Relaxed point defects in PNF2 (Cmc21)

Each is one defect in a periodic cell, named by the atoms that it adds and removes. Nearby atoms may have rearranged, and its site needn't be the most stable one. Unless it was free, the lattice is the bulk crystal's, which may come from another functional.

C in place of one N atom (CF32N15P16, atomic moments summing to 0.5 μB), loosely relaxed in r2SCAN+rVV10:
64
Lattice="8.3723 -5.1432 0 -8.3723 -5.1432 0 0 -5.1432 -9.8142" pbc="T T T"
P -4.133 -12.135 -9.759
P 4.247 -12.129 -9.756
N -0.059 -9.784 -8.327
C -0.335 -4.705 -8.342
N -4.193 -7.229 -8.228
N 4.206 -7.225 -8.228
F -1.143 -12.035 -7.776
F 1.193 -11.938 -7.743
F 2.844 -9.315 -7.652
F 1.183 -6.875 -7.71
F -3.096 -9.459 -7.63
F 5.17 -9.511 -7.621
F -5.438 -9.382 -7.633
F -1.13 -7.022 -7.502
P -0.021 -11.032 -7.417
P -4.234 -8.465 -7.3
P 4.087 -8.461 -7.303
P -0.014 -5.961 -7.322
N -0.052 -10.807 -5.886
N -4.232 -8.224 -5.769
N 4.094 -8.222 -5.772
N 0.149 -5.62 -5.816
F 1.083 -8.576 -5.354
F 7.141 -8.658 -5.289
F -7.274 -8.466 -5.278
F 3.024 -11.145 -5.187
F -1.257 -8.642 -5.248
F -3.006 -6.051 -5.201
F 5.397 -6.088 -5.221
F 3.062 -5.967 -5.163
P -0.045 -9.561 -4.969
P -4.194 -6.978 -4.851
P 4.187 -6.981 -4.854
P 0.011 -4.364 -4.925
N 0.032 -9.795 -3.441
N 0.03 -4.575 -3.39
N -4.187 -7.21 -3.319
N 4.21 -7.213 -3.321
F -7.199 -6.872 -2.869
F 1.17 -6.815 -2.87
F -3.018 -9.417 -2.769
F -1.168 -6.76 -2.837
F 7.206 -6.813 -2.788
F -2.995 -4.274 -2.75
F 3.034 -9.401 -2.725
F 3.012 -4.255 -2.722
P 0.04 -11.028 -2.512
P 0.028 -5.841 -2.497
P -4.176 -8.457 -2.401
P 4.216 -8.456 -2.4
N -8.248 -5.622 -0.987
N 0.071 -5.628 -0.964
N -4.134 -3.081 -0.869
N 4.229 -3.092 -0.868
F -0.979 -8.472 -0.667
F -1.121 -3.424 -0.421
F -2.932 -6.069 -0.267
F -5.272 -6.01 -0.306
F 3.123 -5.99 -0.314
F 1.217 -3.442 -0.312
F 1.3 -8.603 -0.206
F 5.462 -6.074 -0.236
P 0.037 -9.5 -0.1
P 0.026 -4.389 -0.039

C in place of one N atom (CF64N31P32, charge -1), loosely relaxed in r2SCAN+rVV10:
128
Lattice="-8.3723 0 9.8142 8.3723 0 9.8142 -8.3723 10.2865 0" pbc="T T T"
C 0 0.623 1.648
F -1.184 3.48 2.104
F -5.358 6.017 2.119
F -7.197 8.524 2.228
P -4.192 6.976 2.456
P -8.372 9.557 2.494
N -4.202 2.061 3.987
N -4.185 7.207 3.989
N -8.386 9.662 4.094
F -1.179 1.646 4.597
F 1.166 1.642 4.59
F -5.358 4.262 4.577
F -3.018 4.255 4.569
F -7.194 6.816 4.578
F -11.394 9.407 4.574
F -5.35 9.406 4.576
P -0.007 0.672 4.916
P -4.189 3.301 4.908
P -8.371 5.876 4.912
P -4.187 8.452 4.909
N -4.185 3.069 6.441
N -8.371 5.638 6.444
N 0.002 5.64 6.432
N -4.182 8.214 6.441
N -0.004 0.51 6.48
F -5.352 0.871 7.018
F -3.012 0.874 7.022
F 3.016 0.872 7.023
F -7.197 3.449 7.021
F -1.171 3.449 7.027
F 1.174 3.45 7.026
F -5.349 6.018 7.03
F -3.009 6.019 7.029
F -9.542 8.574 7.049
F -7.203 8.578 7.046
F -1.16 8.597 7.007
P -4.186 1.824 7.361
P 4.188 1.823 7.361
P -8.371 4.393 7.365
P 0.002 4.402 7.36
P -4.179 6.975 7.366
P -8.374 9.541 7.372
N -4.175 2.059 8.892
N 4.179 2.058 8.891
N -8.371 4.64 8.894
N 0.003 4.641 8.89
N -12.559 7.207 8.897
N -4.181 7.208 8.897
N -8.372 9.761 8.913
F -7.204 1.698 9.344
F -1.17 1.683 9.478
F 1.17 1.684 9.477
F -11.388 4.254 9.48
F -5.354 4.254 9.48
F -3.015 4.255 9.476
F 3.018 4.252 9.476
F -9.544 6.835 9.47
F -7.2 6.836 9.47
F -1.173 6.826 9.478
F 1.176 6.828 9.479
F -13.728 9.403 9.474
F -11.386 9.401 9.481
F -5.354 9.401 9.481
F -3.013 9.404 9.476
P 0.001 0.726 9.815
P -4.186 3.298 9.817
P 4.189 3.296 9.817
P -8.371 5.882 9.813
P 0.002 5.884 9.816
P -12.565 8.454 9.818
P -4.176 8.454 9.819
P -8.365 0.752 9.867
N 0.001 0.503 11.349
N -4.172 3.067 11.348
N 4.175 3.065 11.348
N 0.002 5.632 11.343
N -8.371 5.659 11.345
N -12.552 8.216 11.348
N -4.188 8.216 11.349
F -5.317 0.855 11.925
F -2.978 0.889 11.938
F 2.982 0.886 11.939
F 5.321 0.856 11.928
F -1.169 3.441 11.936
F 1.174 3.442 11.935
F -7.186 3.48 11.918
F -11.39 6.022 11.934
F -5.35 6.021 11.933
F -3.011 6.017 11.933
F -9.539 8.589 11.924
F -7.2 8.591 11.922
F -1.155 8.509 12.021
P -4.172 1.82 12.269
P 4.175 1.819 12.269
P -8.371 4.402 12.258
P 0.002 4.398 12.27
P -4.177 6.975 12.27
P -8.37 9.545 12.268
N -4.169 2.061 13.801
N -8.372 4.638 13.793
N 0.002 4.631 13.802
N -4.186 7.205 13.803
N -8.37 9.774 13.795
F -1.166 1.681 14.372
F 1.17 1.683 14.369
F -5.354 4.253 14.383
F -3.015 4.262 14.391
F -9.543 6.831 14.38
F -7.2 6.832 14.379
F -1.177 6.814 14.392
F -11.383 9.399 14.383
F -5.361 9.396 14.384
P 0.003 0.726 14.73
P -4.182 3.3 14.722
P -8.371 5.876 14.715
P -4.184 8.45 14.723
N 0.005 0.502 16.249
N -4.185 3.068 16.255
N -4.187 8.212 16.255
F -3.017 0.872 16.831
F -1.171 3.447 16.836
F -5.358 6.016 16.844
F -3.018 6.018 16.843
F -7.197 8.597 16.812
P -4.189 6.974 17.18
P -8.363 9.556 17.204
N -8.357 9.779 18.713
F -1.156 1.689 19.146

B in place of one N atom (BF32N15P16, charge -2), loosely relaxed in r2SCAN+rVV10:
64
Lattice="8.3723 -5.1432 0 -8.3723 -5.1432 0 0 -5.1432 -9.8142" pbc="T T T"
P 0.004 -14.672 -9.787
P 0.004 -9.49 -9.803
N 0.003 -9.688 -8.271
N -4.19 -7.232 -8.3
N 4.192 -7.233 -8.3
B -0.001 -4.336 -8.082
F -1.202 -11.848 -7.753
F 1.207 -11.848 -7.75
F -5.175 -9.509 -7.698
F 5.179 -9.507 -7.692
F -2.859 -9.332 -7.691
F 2.863 -9.336 -7.693
F -1.162 -6.954 -7.499
F 1.173 -6.952 -7.5
P 0.002 -10.961 -7.385
P -4.099 -8.464 -7.37
P 4.1 -8.464 -7.369
P 0.003 -5.83 -7.272
N 0 -10.778 -5.848
N -4.124 -8.213 -5.84
N 4.121 -8.212 -5.839
N 0.003 -5.816 -5.618
F -2.997 -11.205 -5.269
F -5.379 -6.065 -5.267
F -1.18 -8.612 -5.226
F 1.178 -8.61 -5.226
F -3.047 -5.974 -5.228
F 3.043 -5.975 -5.224
F -1.174 -3.496 -5.177
F 1.182 -3.498 -5.175
P -0.001 -9.559 -4.892
P -4.177 -6.976 -4.919
P 4.175 -6.975 -4.918
P 0.003 -4.478 -4.866
N -0.001 -9.812 -3.38
N -4.187 -7.217 -3.388
N 4.188 -7.216 -3.387
N 0 -4.583 -3.286
F -7.203 -6.86 -2.852
F -3.038 -9.422 -2.82
F 3.04 -9.421 -2.818
F 7.202 -6.857 -2.84
F -3.002 -4.266 -2.812
F 3.003 -4.267 -2.81
F -1.171 -6.805 -2.746
F 1.174 -6.804 -2.748
P -4.195 -8.462 -2.468
P 4.198 -8.461 -2.468
P 0.003 -11.045 -2.42
P 0.002 -5.846 -2.409
N 0.004 -5.618 -0.869
N -4.156 -3.089 -0.94
N 4.161 -3.091 -0.94
N 0.013 -0.571 -0.915
F -1.162 -8.64 -0.693
F 1.169 -8.632 -0.685
F -2.999 -6.058 -0.352
F 3.007 -6.056 -0.354
F -5.329 -6.024 -0.363
F 5.338 -6.024 -0.36
F -1.172 -3.406 -0.353
F 1.179 -3.405 -0.353
P -4.185 -6.994 -0.013
P 4.191 -6.993 -0.013

B in place of one N atom (BF32N15P16, charge +2), loosely relaxed in r2SCAN+rVV10:
64
Lattice="8.3723 -5.1432 0 -8.3723 -5.1432 0 0 -5.1432 -9.8142" pbc="T T T"
P -3.621 -12.332 -9.794
P 3.957 -12.343 -9.754
F -6.902 -11.096 -9.646
B 0.211 -5.644 -9.485
N -0.233 -9.728 -8.511
N 4.333 -7.523 -8.384
N -4.41 -7.44 -8.227
F 1.189 -11.667 -7.722
F -1.143 -11.884 -7.562
F 5.048 -9.79 -7.582
F -3.256 -9.649 -7.649
F 2.749 -9.329 -7.615
F -1.61 -6.707 -7.613
P -0.294 -5.913 -7.605
F -5.596 -9.592 -7.531
P -0.047 -10.799 -7.417
P -4.384 -8.66 -7.281
P 4.081 -8.63 -7.301
F 0.719 -7.024 -7.231
N -0.281 -4.747 -6.644
N -0.023 -10.408 -5.915
N -4.294 -8.395 -5.756
N 4.136 -8.266 -5.819
F -7.39 -8.058 -5.559
F -1.075 -8.183 -5.266
F -3.091 -6.162 -5.298
P -0.052 -4.015 -5.283
F 5.314 -6.105 -5.189
F 2.97 -6.113 -5.139
F 1.255 -8.411 -4.987
F 7.063 -8.303 -5.039
P -0.026 -9.256 -4.907
P -4.101 -7.208 -4.802
P 4.152 -7.059 -4.845
F -5.356 -6.326 -4.699
N 0.379 -4.74 -4.009
N -0.244 -9.566 -3.378
N -3.662 -7.579 -3.343
N 4.192 -7.35 -3.323
F -1.086 -6.519 -3.012
F 2.837 -9.457 -2.799
F 5.488 -4.851 -2.799
F -3.198 -4.501 -2.765
F 7.188 -6.705 -2.651
P 0.092 -5.56 -2.737
F 1.24 -6.574 -2.586
P -0.22 -10.695 -2.369
P -3.605 -8.725 -2.368
P 4.076 -8.608 -2.429
F -7.284 -6.334 -2.266
F 3.402 -4.153 -1.977
N -0.179 -4.877 -1.383
N -2.862 -8.371 -0.918
F -4.759 -6.729 -0.884
N -4.3 -3.28 -0.883
N -0.565 -10.218 -0.796
F -0.413 -7.721 -0.706
F 2.74 -6.31 -0.281
F 5.072 -6.154 -0.256
F -0.564 -2.689 -0.223
P -1.333 -8.837 -0.085
P 0.139 -4.098 -0.11
F 1.596 -3.579 -0.13
F -2.683 -5.993 -0.044

B in place of one N atom (BF32N15P16, charge +1, atomic moments summing to 0.6 μB), loosely relaxed in r2SCAN+rVV10:
64
Lattice="8.3723 -5.1432 0 -8.3723 -5.1432 0 0 -5.1432 -9.8142" pbc="T T T"
P 0.287 -14.064 -9.78
B -0.335 -6.142 -9.078
F -1.18 -7.123 -8.957
N -0.036 -10.061 -8.314
N 4.011 -7.167 -8.286
N -4.024 -7.098 -8.292
F 3.063 -9.461 -7.689
F -5.268 -9.253 -7.747
F -2.929 -9.329 -7.683
F 5.401 -9.248 -7.74
F -1.092 -12.203 -7.488
F 1.257 -12.034 -7.425
P 4.149 -8.413 -7.368
P -4.071 -8.338 -7.367
P 0.683 -5.802 -7.387
P 0.007 -11.143 -7.22
F 1.022 -7.307 -7.058
N -0.103 -5.172 -6.212
N 4.147 -8.175 -5.837
N -4.105 -8.12 -5.834
N -0.075 -10.779 -5.717
F -3.066 -11.087 -5.333
F 3.069 -11.074 -5.277
F -7.242 -8.38 -5.172
F 2.969 -5.994 -5.228
F -2.956 -5.943 -5.169
F 7.136 -8.398 -5.107
F -1.088 -8.586 -4.957
P -0.045 -4.215 -4.97
P -4.15 -6.888 -4.896
P 4.178 -6.923 -4.928
F 1.249 -8.846 -4.774
P -0.04 -9.67 -4.658
N -0.02 -4.704 -3.516
N -4.234 -7.14 -3.368
N 4.263 -7.136 -3.395
N -0.22 -10.043 -3.138
F 1.274 -6.823 -3.064
F 2.946 -4.212 -2.887
F 3.144 -9.362 -2.795
F -1.065 -6.893 -2.833
F -2.897 -4.159 -2.796
F -3.085 -9.33 -2.736
P 0.115 -5.929 -2.584
P -4.288 -8.396 -2.466
P 4.286 -8.375 -2.464
F -7.218 -6.829 -2.226
P -0.098 -11.102 -2.065
F -1.196 -1.881 -2.07
F 1.29 -8.508 -1.089
N 0.288 -5.734 -1.054
N 4.288 -8.119 -0.933
N 3.956 -3.036 -0.932
F -1.02 -8.254 -0.527
N 8.318 -5.418 -0.492
F 5.246 -5.795 -0.411
F -1.442 -4.046 -0.4
F -3.051 -6.103 -0.348
F 2.93 -6.064 -0.276
F -5.388 -5.884 -0.333
F 0.817 -3.385 -0.234
P -4.3 -6.946 -0.007
P 4.212 -6.882 -0.009
P -0.077 -4.646 -0.018

Ru in place of one P atom (F32N16P15Ru, charge -3, atomic moments summing to 1.9 μB), loosely relaxed in r2SCAN+rVV10:
64
Lattice="8.3723 -5.1432 0 -8.3723 -5.1432 0 0 -5.1432 -9.8142" pbc="T T T"
F 2.279 -13.004 -9.776
P -0.042 -9.669 -9.751
N -4.356 -7.226 -8.274
N 4.194 -7.165 -8.322
N -0.029 -9.957 -8.232
N -0.208 -4.589 -8.102
F 5.204 -9.473 -7.774
F -3.022 -9.367 -7.777
F 2.882 -9.281 -7.74
F 1.114 -6.874 -7.732
F 1.058 -12.154 -7.56
F -5.331 -9.531 -7.564
F -1.297 -12.024 -7.454
F -1.19 -7.032 -7.537
P -4.227 -8.455 -7.387
P 4.14 -8.424 -7.437
P -0.086 -5.898 -7.358
P -0.054 -11.143 -7.245
N 4.194 -8.201 -5.899
N -4.101 -8.233 -5.839
N 0.064 -5.822 -5.753
N 0.034 -10.83 -5.737
F -3.033 -11.116 -5.397
F 3.086 -11.17 -5.328
F -2.955 -5.983 -5.35
F 3.007 -6.02 -5.301
F 1.184 -8.645 -5.167
F -1.131 -3.595 -5.201
F 1.202 -3.55 -5.23
F -1.151 -8.66 -5.132
P -4.096 -6.96 -4.975
P 4.205 -6.951 -4.988
P 0.058 -4.554 -4.896
P 0.026 -9.615 -4.779
N 4.277 -7.152 -3.465
N -4.049 -7.138 -3.439
N 0.032 -9.867 -3.269
N 0.105 -4.739 -3.345
F 3.175 -9.383 -3.025
F 7.481 -7.056 -3.031
F -6.954 -6.827 -2.952
F 3.095 -4.194 -2.97
F -2.875 -4.191 -2.935
F -1.122 -6.917 -2.816
F 1.217 -6.941 -2.704
F -2.969 -9.283 -2.641
P 4.306 -8.413 -2.537
P -4.192 -8.348 -2.48
P 0.155 -11.194 -2.379
P 0.042 -5.972 -2.418
N -4.46 -8.057 -0.999
N -4.062 -3.076 -1.042
N -0.036 -5.725 -0.903
N 0.13 -0.842 -0.875
F -3.193 -5.854 -0.455
F 2.878 -5.819 -0.489
F 5.025 -6.122 -0.268
Ru -0.693 -9.484 -0.172
F -5.477 -5.916 -0.2
F -1.228 -3.59 -0.232
F 1.127 -3.57 -0.246
F -1.858 -7.883 -0.005
P 3.733 -7.095 -0.044
P -4.275 -6.867 -0.028

Ru in place of one P atom (F32N16P15Ru, charge -1, atomic moments summing to 1.8 μB), loosely relaxed in r2SCAN+rVV10:
64
Lattice="8.3723 -5.1432 0 -8.3723 -5.1432 0 0 -5.1432 -9.8142" pbc="T T T"
P 0.001 -9.599 -9.782
N 0.002 -9.815 -8.25
N -4.251 -7.264 -8.336
N 4.254 -7.264 -8.335
N 0.002 -4.335 -8.084
F -1.166 -6.713 -7.783
F 1.172 -6.711 -7.781
F -5.3 -9.506 -7.663
F 5.303 -9.506 -7.66
F -2.965 -9.387 -7.742
F 2.969 -9.388 -7.743
F -1.172 -11.969 -7.595
F 1.18 -11.966 -7.591
P -4.18 -8.486 -7.398
P 4.182 -8.486 -7.397
P 0.002 -5.738 -7.415
P 0.002 -11.016 -7.275
N -4.157 -8.222 -5.869
N 4.157 -8.222 -5.868
N 0 -10.747 -5.754
N 0.001 -5.675 -5.831
F -3.038 -11.167 -5.316
F 3.038 -11.167 -5.316
F -2.995 -6.023 -5.276
F 2.995 -6.023 -5.275
F -1.169 -3.475 -5.18
F 1.171 -3.475 -5.18
F -1.172 -8.577 -5.141
F 1.171 -8.577 -5.14
P -4.168 -6.978 -4.953
P 4.168 -6.978 -4.953
P 0.001 -4.453 -4.892
P -0.001 -9.533 -4.792
N -4.188 -7.205 -3.423
N 4.189 -7.205 -3.422
N 0 -4.716 -3.355
N -0.001 -9.781 -3.269
F -2.929 -4.244 -2.936
F 2.93 -4.244 -2.934
F -3.114 -9.416 -2.776
F 3.115 -9.416 -2.777
F -7.208 -6.846 -2.754
F 7.21 -6.847 -2.751
F -1.166 -6.907 -2.741
F 1.171 -6.904 -2.742
P -4.29 -8.449 -2.502
P 4.291 -8.45 -2.503
P 0.002 -5.94 -2.421
P 0.001 -11.033 -2.315
N -3.927 -3.068 -0.989
N 3.927 -3.065 -0.988
N 0.002 -5.714 -0.882
N 0.004 -0.563 -0.776
F -3.016 -6.127 -0.463
F 3.026 -6.123 -0.465
F -1.854 -8.671 -0.276
F 1.853 -8.664 -0.278
F -5.333 -5.96 -0.266
F 5.345 -5.967 -0.268
F -1.171 -3.519 -0.324
F 1.17 -3.516 -0.325
Ru 0 -9.062 -0.108
P -4.222 -7.003 -0.046
P 4.228 -7.004 -0.047

Ru in place of one P atom (F32N16P15Ru, charge +1, atomic moments summing to 1.7 μB), loosely relaxed in r2SCAN+rVV10:
64
Lattice="8.3723 -5.1432 0 -8.3723 -5.1432 0 0 -5.1432 -9.8142" pbc="T T T"
P 0.001 -9.568 -9.779
N -4.153 -7.203 -8.303
N 4.152 -7.204 -8.303
N 0.001 -9.789 -8.244
N -0.002 -4.615 -8.151
F -1.169 -11.989 -7.65
F 1.172 -11.988 -7.651
F -5.398 -9.367 -7.731
F -3.053 -9.435 -7.711
F 3.055 -9.437 -7.71
F 5.4 -9.366 -7.732
F -1.172 -6.859 -7.676
F 1.172 -6.857 -7.678
P -4.198 -8.448 -7.383
P 4.198 -8.448 -7.383
P 0.001 -11.032 -7.327
P 0 -5.963 -7.265
N -4.204 -8.218 -5.851
N 4.205 -8.218 -5.851
N 0.002 -10.791 -5.79
N 0.001 -5.671 -5.764
F -3.016 -11.152 -5.266
F 3.016 -11.153 -5.262
F -3.01 -6.031 -5.279
F 3.01 -6.033 -5.279
F -1.171 -8.594 -5.165
F 1.173 -8.592 -5.166
F -1.169 -3.476 -5.225
F 1.172 -3.475 -5.229
P 0.002 -9.55 -4.881
P -4.189 -6.973 -4.931
P 4.191 -6.972 -4.932
P 0.002 -4.403 -4.849
N -4.187 -7.204 -3.398
N 4.192 -7.203 -3.399
N 0.002 -9.844 -3.334
N 0.004 -4.638 -3.326
F -3.018 -9.395 -2.777
F 3.024 -9.396 -2.779
F -7.187 -6.947 -2.794
F 7.193 -6.948 -2.796
F -1.166 -6.839 -2.769
F 1.171 -6.841 -2.767
F -3.005 -4.264 -2.838
F 3.011 -4.267 -2.841
P 0.002 -11.153 -2.542
P -4.207 -8.447 -2.476
P 4.211 -8.446 -2.476
P 0.003 -5.893 -2.413
N 0.003 -5.676 -0.879
N -4.115 -3.062 -0.946
N 4.116 -3.065 -0.946
N 0 -0.637 -0.926
F -1.519 -8.368 -0.355
F 1.524 -8.383 -0.356
F -3.118 -5.981 -0.382
F 3.121 -5.978 -0.382
F -5.457 -6.039 -0.332
F 5.46 -6.038 -0.329
F -1.168 -3.471 -0.31
F 1.168 -3.467 -0.309
Ru -0.004 -9.379 -0.08
P -4.25 -6.968 -0.021
P 4.252 -6.967 -0.02

Ru in place of one P atom (F32N16P15Ru, charge -2, atomic moments summing to 2.7 μB), loosely relaxed in r2SCAN+rVV10:
64
Lattice="8.3723 -5.1432 0 -8.3723 -5.1432 0 0 -5.1432 -9.8142" pbc="T T T"
F 2.294 -12.994 -9.794
P -0.049 -9.653 -9.747
N -4.344 -7.209 -8.277
N 4.148 -7.172 -8.327
N -0.038 -9.93 -8.225
N -0.112 -4.645 -8.172
F -3.02 -9.355 -7.779
F 5.247 -9.434 -7.79
F 2.915 -9.33 -7.733
F 1.091 -6.952 -7.741
F 1.064 -12.125 -7.555
F -5.333 -9.512 -7.575
F -1.232 -6.939 -7.557
F -1.284 -12.021 -7.472
P -4.222 -8.44 -7.39
P 4.14 -8.429 -7.435
P -0.044 -5.943 -7.352
P -0.056 -11.119 -7.243
N 4.204 -8.204 -5.9
N -4.101 -8.224 -5.841
N 0.111 -5.79 -5.785
N 0.016 -10.812 -5.729
F -3.035 -11.108 -5.419
F 3.09 -11.158 -5.317
F -2.945 -5.984 -5.334
F 3.005 -6.032 -5.304
F -1.124 -3.606 -5.238
F 1.21 -3.53 -5.223
F -1.143 -8.636 -5.082
F 1.193 -8.646 -5.119
P -4.096 -6.956 -4.97
P 4.215 -6.949 -4.993
P 0.073 -4.534 -4.897
P 0.026 -9.608 -4.764
N 4.304 -7.144 -3.47
N -4.058 -7.144 -3.433
N 0.098 -4.741 -3.357
N 0.031 -9.887 -3.247
F 7.455 -7.088 -3.059
F 3.172 -9.358 -2.996
F 3.104 -4.211 -2.977
F -6.98 -6.865 -2.884
F -2.873 -4.195 -2.931
F -1.129 -6.911 -2.812
F 1.206 -6.935 -2.69
F -2.961 -9.276 -2.594
P -4.203 -8.351 -2.476
P 4.323 -8.398 -2.535
P 0.11 -11.232 -2.412
P 0.031 -5.964 -2.414
N -4.021 -3.046 -1.04
N 3.884 -2.919 -0.995
N -0.056 -5.712 -0.899
N -0.007 -0.896 -0.892
F 2.912 -5.809 -0.504
F -3.238 -5.874 -0.441
F 5.067 -6.084 -0.25
F -5.545 -5.917 -0.208
F -1.223 -3.562 -0.231
F 1.129 -3.566 -0.25
Ru -0.699 -9.571 -0.135
F -1.788 -7.963 -0.075
P 3.76 -7.077 -0.045
P -4.344 -6.867 -0.028

Ru in place of one P atom (F32N16P15Ru, atomic moments summing to 0.8 μB), loosely relaxed in r2SCAN+rVV10:
64
Lattice="8.3723 -5.1432 0 -8.3723 -5.1432 0 0 -5.1432 -9.8142" pbc="T T T"
P 0.001 -9.605 -9.771
N -4.234 -7.231 -8.331
N 4.238 -7.23 -8.331
N 0.002 -9.818 -8.237
N 0.002 -4.429 -8.143
F -2.986 -9.382 -7.751
F 2.989 -9.383 -7.753
F -1.17 -6.763 -7.768
F 1.176 -6.76 -7.767
F -5.327 -9.459 -7.697
F 5.33 -9.458 -7.695
F -1.171 -11.98 -7.574
F 1.178 -11.976 -7.571
P -4.182 -8.464 -7.401
P 4.185 -8.464 -7.401
P 0.002 -5.824 -7.385
P 0.002 -11.022 -7.266
N -4.167 -8.218 -5.871
N 4.167 -8.218 -5.87
N 0 -5.667 -5.834
N 0 -10.748 -5.739
F -3.037 -11.157 -5.312
F 3.038 -11.157 -5.311
F -2.992 -6.025 -5.283
F 2.992 -6.025 -5.283
F -1.17 -3.481 -5.195
F 1.171 -3.481 -5.195
F -1.173 -8.579 -5.078
F 1.172 -8.578 -5.077
P -4.17 -6.972 -4.956
P 4.171 -6.972 -4.955
P 0 -4.444 -4.882
P 0 -9.538 -4.784
N -4.186 -7.2 -3.424
N 4.188 -7.2 -3.424
N -0.001 -4.71 -3.354
N 0 -9.829 -3.246
F -2.948 -4.242 -2.908
F 2.949 -4.242 -2.908
F -3.09 -9.408 -2.766
F 3.091 -9.409 -2.768
F -7.192 -6.918 -2.74
F -1.165 -6.9 -2.743
F 1.173 -6.895 -2.744
F 7.195 -6.92 -2.737
P -4.27 -8.44 -2.499
P 4.271 -8.44 -2.5
P 0.002 -11.125 -2.395
P 0.002 -5.937 -2.415
N -3.98 -3.052 -0.979
N 3.98 -3.05 -0.978
N 0.002 -5.712 -0.879
N 0.003 -0.674 -0.79
F -3.044 -6.069 -0.451
F 3.052 -6.066 -0.451
F -1.698 -8.5 -0.35
F 1.696 -8.498 -0.353
F -5.369 -5.954 -0.283
F 5.378 -5.959 -0.284
F -1.17 -3.519 -0.31
F 1.168 -3.515 -0.31
Ru -0.001 -9.235 -0.155
P -4.23 -6.973 -0.042
P 4.235 -6.974 -0.042

Ru in place of one P atom (F32N16P15Ru, charge +2, atomic moments summing to 0.8 μB), loosely relaxed in r2SCAN+rVV10:
64
Lattice="8.3723 -5.1432 0 -8.3723 -5.1432 0 0 -5.1432 -9.8142" pbc="T T T"
Ru -0.052 -14.664 -9.786
P -0.03 -9.555 -9.755
N -4.159 -7.245 -8.33
N 4.188 -7.249 -8.341
N -0.021 -9.765 -8.215
N -0.019 -4.624 -8.066
F -1.177 -11.993 -7.656
F 1.164 -11.985 -7.681
F -3.126 -9.493 -7.691
F 3.094 -9.477 -7.712
F -5.469 -9.371 -7.74
F 5.439 -9.389 -7.718
F -1.16 -6.883 -7.617
F 1.196 -6.841 -7.615
P -4.248 -8.477 -7.401
P 4.226 -8.477 -7.404
P -0.006 -11.036 -7.334
P 0.003 -6.015 -7.152
N -4.27 -8.192 -5.879
N 4.212 -8.184 -5.885
N 0.009 -10.813 -5.789
N -0.004 -5.692 -5.673
F -3.022 -11.122 -5.252
F -3.018 -6.029 -5.316
F 3.005 -6.022 -5.277
F 3.011 -11.126 -5.206
F -1.188 -8.604 -5.207
F 1.158 -8.579 -5.204
F -1.192 -3.499 -5.189
F 1.147 -3.475 -5.195
P 4.193 -6.954 -4.95
P -0.005 -9.545 -4.919
P -4.195 -6.96 -4.949
P -0.013 -4.394 -4.778
N -0.002 -9.822 -3.361
N -4.126 -7.255 -3.429
N 4.199 -7.249 -3.43
N -0.005 -4.612 -3.259
F 3.066 -4.318 -2.874
F 2.991 -9.424 -2.805
F 7.204 -6.954 -2.85
F -7.167 -6.917 -2.792
F -1.141 -6.841 -2.755
F -3.038 -4.301 -2.797
F -2.967 -9.422 -2.729
F 1.2 -6.799 -2.743
P -0.002 -11.144 -2.609
P -4.173 -8.486 -2.497
P 4.171 -8.478 -2.494
P 0.011 -5.891 -2.368
N 4.16 -8.173 -0.975
N 4.088 -3.038 -0.981
N -0.045 -0.645 -0.961
N -0.003 -5.674 -0.836
F 1.327 -8.378 -0.452
F -1.422 -8.347 -0.417
F -3.164 -5.941 -0.412
F -5.5 -6.049 -0.297
F 5.432 -6.044 -0.345
F 3.093 -5.935 -0.346
F -1.22 -3.483 -0.288
F 1.116 -3.429 -0.29
P -4.264 -6.953 -0.045
P 4.208 -6.95 -0.036

Ru in place of one P atom (F32N16P15Ru, charge -4, atomic moments summing to 0.9 μB), loosely relaxed in r2SCAN+rVV10:
64
Lattice="8.3723 -5.1432 0 -8.3723 -5.1432 0 0 -5.1432 -9.8142" pbc="T T T"
F -2.03 -13.131 -9.768
P 3.799 -12.276 -9.811
P 0.106 -9.537 -9.776
F 2.274 -12.91 -9.739
N 8.013 -9.814 -8.502
N 0.057 -9.877 -8.275
N 4.588 -7.363 -8.243
N -4.34 -7.31 -8.227
F 2.937 -9.285 -7.809
F -3.011 -9.432 -7.663
F -1.112 -7.091 -7.68
F 1.18 -6.753 -7.717
F -5.328 -9.629 -7.589
P -0.125 -5.832 -7.585
F -1.124 -11.969 -7.493
F 5.188 -9.767 -7.512
P 4.243 -8.555 -7.37
F 1.209 -11.906 -7.317
P -4.254 -8.54 -7.343
P -0.005 -10.958 -7.184
N -0.139 -5.618 -5.977
N -4.229 -8.312 -5.792
N 4.099 -8.314 -5.83
N -0.144 -10.551 -5.715
F 3.045 -11.176 -5.373
F -3.003 -6.119 -5.28
F 2.93 -6.097 -5.29
F 5.26 -6.094 -5.346
F 1.213 -3.537 -5.327
F 7.254 -8.482 -5.25
F 1.011 -8.459 -4.958
F -1.315 -8.417 -5.046
P -0.028 -4.438 -5.032
P 4.105 -7.052 -4.944
P -4.214 -7.026 -4.942
P -0.191 -9.428 -4.644
N -0.027 -4.694 -3.493
N -4.265 -7.175 -3.408
N 4.121 -7.239 -3.418
F -7.544 -6.841 -3.376
N -0.326 -9.757 -3.159
F -3.367 -9.519 -3.084
F 3.019 -9.44 -2.904
F -3.027 -4.291 -2.949
F 1.191 -6.821 -2.819
F -1.163 -6.817 -2.725
F 2.735 -4.081 -2.745
P 4.187 -8.495 -2.488
P -4.318 -8.437 -2.491
F 7.091 -6.962 -2.532
P 0.03 -5.851 -2.488
P -0.031 -11.121 -2.246
N -4.107 -8.258 -1.008
N -7.499 -5.935 -0.985
N 0.106 -5.545 -0.985
N -4.069 -3.134 -1
Ru -0.49 -9.582 -0.682
F 3.06 -5.801 -0.479
F -2.632 -5.927 -0.396
F -1.048 -3.42 -0.256
F 5.172 -6.262 -0.154
F -4.789 -6.149 -0.169
F 1.319 -3.486 -0.197
P -3.551 -7.162 0.001
